Relaxed structures: R-3m B6P(0001) on P63/mmc WSe2(0001)

1 cell of B6P(0001) on 3 of WSe2(0001), with [2-1-10] along [1-100]; the film is strained by −4.3% and −4.3% in the plane and +2.0% along its normal. The learned potential PET-MAD placed the film on the substrate, for up to three pairs of terminations. DFT then relaxed up to 6 Å on each side of the interface, with the rest of the substrate held and the rest of the film rigid, and the same atoms of each slab alone.

The interface (60 B, 10 P, 24 Se and 12 W atoms), relaxed in r2SCAN+rVV10:
106
Lattice="0 5.7146 0 -4.949 -2.8573 0 0 0 57.6" pbc="T T F"
Se -4.942 0.946 6.923
Se -1.643 0.946 6.923
Se -3.293 3.803 6.923
W -4.945 -0.959 8.586
W -3.296 1.898 8.586
W -1.646 4.755 8.586
Se -4.945 0.945 10.246
Se -1.646 0.945 10.246
Se -3.295 3.802 10.246
Se -1.65 -0.952 13.562
Se -3.299 1.905 13.562
Se 0 1.905 13.562
W -3.299 -1.905 15.229
W -1.65 0.952 15.229
W 0 3.81 15.229
Se -1.65 -0.952 16.895
Se -3.299 1.905 16.895
Se 0 1.905 16.895
Se -3.299 -1.905 20.104
Se -1.65 0.952 20.104
Se 0 3.81 20.104
W -1.65 -0.952 21.77
W -3.299 1.905 21.77
W 0 1.905 21.77
Se -3.299 -1.905 23.437
Se -1.65 0.952 23.437
Se 0 3.81 23.437
Se -3.341 1.873 26.724
Se -0.01 1.861 26.73
Se -1.663 4.753 26.725
W -1.697 0.948 28.394
W -3.285 3.784 28.392
W -0.033 3.754 28.395
Se -4.932 -1.027 30.083
Se -1.653 -0.928 30.082
Se -3.379 1.867 30.084
B -3.873 -0.828 32.087
B -2.371 -0.099 32.092
B -3.752 0.838 32.091
P -1.681 2.825 32.352
B -2.59 -1.463 33.08
B -4.942 0.042 33.081
B -2.464 1.327 33.084
B -4.173 -1.368 33.722
B -1.756 -0.092 33.724
B -4.069 1.364 33.725
P -0.033 5.683 34.322
B -2.834 -0.957 34.78
B -4.382 -0.003 34.78
B -2.782 0.862 34.782
B -2.197 1.905 36.005
B -0.629 2.84 36.004
B -2.223 3.73 36.005
P -0.033 5.683 36.518
B -0.895 1.484 37.065
B -3.238 2.812 37.065
B -0.915 4.178 37.066
B -2.45 1.472 37.735
B -0.129 2.837 37.734
B -2.472 4.166 37.734
P -3.334 -0.031 38.307
B -1.153 1.915 38.799
B -2.736 2.822 38.8
B -1.16 3.739 38.799
B -0.562 0.877 40.014
B -3.931 2.829 40.016
B -0.557 4.769 40.016
P -3.333 -0.032 40.51
B -4.215 -1.536 41.081
B -1.589 -0.045 41.081
B -4.194 1.484 41.081
B -3.428 2.837 41.75
B -0.823 1.309 41.75
B -0.8 4.329 41.751
P -1.684 2.826 42.322
B -4.459 -1.975 42.815
B -1.087 -0.036 42.816
B -4.452 1.915 42.814
B -3.856 -0.946 44.032
B -2.281 -0.028 44.032
B -3.861 0.877 44.03
P -1.683 2.826 44.525
B -2.544 -1.373 45.096
B -4.888 -0.045 45.097
B -2.565 1.321 45.097
B -4.099 -1.386 45.766
B -1.778 -0.02 45.765
B -4.122 1.309 45.766
P -0.034 5.683 46.301
B -2.799 -0.946 46.828
B -4.392 -0.038 46.828
B -2.809 0.886 46.829
B -2.212 1.911 48.057
B -0.63 2.821 48.056
B -2.208 3.736 48.051
P -0.032 5.684 48.489
B -0.893 1.454 49.104
B -3.264 2.826 49.102
B -0.89 4.196 49.095
B -2.512 1.396 49.759
B -0.032 2.826 49.756
B -2.508 4.257 49.75
P -3.332 -0.034 50.624
B -1.22 2.021 50.675
B -2.623 2.831 50.681
B -1.217 3.638 50.666

The strained slab of R-3m B6P(0001) alone (60 B and 10 P atoms), relaxed in r2SCAN+rVV10:
70
Lattice="0 5.7146 0 -4.949 -2.8573 0 0 0 32" pbc="T T F"
B -3.803 -0.826 6.735
B -2.432 -0.035 6.745
B -3.801 0.759 6.737
P -1.695 2.823 6.808
B -2.518 1.392 7.657
B -0.042 2.826 7.655
B -2.523 4.252 7.656
B -4.14 -1.407 8.31
B -1.754 -0.037 8.312
B -4.136 1.343 8.31
P -0.043 5.681 8.921
B -2.822 -0.942 9.358
B -4.391 -0.031 9.358
B -2.818 0.872 9.359
B -2.216 1.908 10.586
B -0.64 2.83 10.586
B -2.226 3.735 10.587
P -0.043 5.682 11.106
B -0.905 1.484 11.649
B -3.248 2.812 11.649
B -0.926 4.178 11.649
B -2.46 1.471 12.318
B -0.139 2.837 12.317
B -2.483 4.166 12.318
P -3.344 -0.032 12.89
B -1.163 1.914 13.382
B -2.746 2.821 13.383
B -1.17 3.739 13.382
B -0.572 0.877 14.597
B -3.941 2.828 14.599
B -0.567 4.768 14.6
P -3.343 -0.032 15.093
B -4.225 -1.537 15.664
B -1.599 -0.045 15.664
B -4.204 1.484 15.664
B -0.833 1.308 16.333
B -3.438 2.837 16.333
B -0.81 4.329 16.334
P -1.695 2.825 16.906
B -4.469 -1.976 17.398
B -1.097 -0.036 17.399
B -4.463 1.914 17.398
B -3.867 -0.946 18.615
B -2.291 -0.029 18.615
B -3.871 0.877 18.613
P -1.694 2.825 19.108
B -2.555 -1.373 19.68
B -4.898 -0.045 19.68
B -2.575 1.32 19.68
B -4.11 -1.386 20.349
B -1.788 -0.021 20.349
B -4.132 1.308 20.349
P -0.045 5.682 20.884
B -2.81 -0.947 21.411
B -4.403 -0.038 21.412
B -2.82 0.885 21.413
B -2.222 1.91 22.641
B -0.641 2.821 22.639
B -2.219 3.735 22.634
P -0.043 5.684 23.072
B -0.904 1.453 23.687
B -3.274 2.825 23.685
B -0.9 4.196 23.678
B -2.522 1.396 24.343
B -0.042 2.826 24.34
B -2.519 4.256 24.334
P -3.342 -0.035 25.207
B -1.227 3.637 25.249
B -1.23 2.02 25.258
B -2.633 2.831 25.264
